Relaxed surfaces of ScF2Cl (Pmmn)

Miller indices refer to the conventional cell with roughly a = 3.4 Å, b = 4.0 Å, c = 10.1 Å. A slab's termination, or an adsorbate's site, needn't be the most stable one. Unless it was free, the lattice is the bulk crystal's, which may come from another functional.

A (001) slab (4 Cl, 8 F and 4 Sc atoms), relaxed in r2SCAN+rVV10:
16
Lattice="3.4059 0 0 0 3.9907 0 0 0 32.9812" pbc="T T F"
Cl 2.554 0.998 7.466
Sc 0.851 0.998 9.282
F 0.851 2.993 9.428
F 2.554 0.998 10.403
F 0.851 2.993 12.251
F 2.554 0.998 13.229
Sc 2.554 2.993 13.372
Cl 0.851 2.993 15.187
Cl 2.554 0.998 17.794
Sc 0.851 0.998 19.61
F 0.851 2.993 19.752
F 2.554 0.998 20.731
F 0.851 2.993 22.578
F 2.554 0.998 23.553
Sc 2.554 2.993 23.699
Cl 0.851 2.993 25.516

A (001) slab (4 Cl, 8 F and 4 Sc atoms), relaxed in r2SCAN+rVV10:
16
Lattice="3.4059 0 0 0 3.9907 0 0 0 33.634" pbc="T T F"
F 0.851 2.993 7.403
F 2.554 0.998 8.319
Sc 2.554 2.993 8.515
Cl 0.851 2.993 10.334
Cl 2.554 0.998 12.953
Sc 0.851 0.998 14.769
F 0.851 2.993 14.909
F 2.554 0.998 15.892
F 0.851 2.993 17.742
F 2.554 0.998 18.725
Sc 2.554 2.993 18.865
Cl 0.851 2.993 20.681
Cl 2.554 0.998 23.3
Sc 0.851 0.998 25.119
F 0.851 2.993 25.315
F 2.554 0.998 26.231

A (001) slab (6 Cl, 12 F and 6 Sc atoms), relaxed in r2SCAN+rVV10 with the first 8 atoms held:
24
Lattice="3.4059 0 0 0 3.9907 0 0 0 43.3063" pbc="T T F"
Cl 2.554 0.998 17.775
Sc 0.851 0.998 19.581
F 0.851 2.993 19.719
F 2.554 0.998 20.695
F 0.851 2.993 22.611
F 2.554 0.998 23.588
Sc 2.554 2.993 23.725
Cl 0.851 2.993 25.531
Cl 2.554 0.998 7.466
Sc 0.851 0.998 9.282
F 0.851 2.993 9.428
F 2.554 0.998 10.403
F 0.851 2.993 12.251
F 2.554 0.998 13.229
Sc 2.554 2.993 13.372
Cl 0.851 2.993 15.187
Cl 2.554 0.998 28.12
Sc 0.851 0.998 29.935
F 0.851 2.993 30.077
F 2.554 0.998 31.056
F 0.851 2.993 32.903
F 2.554 0.998 33.878
Sc 2.554 2.993 34.024
Cl 0.851 2.993 35.841
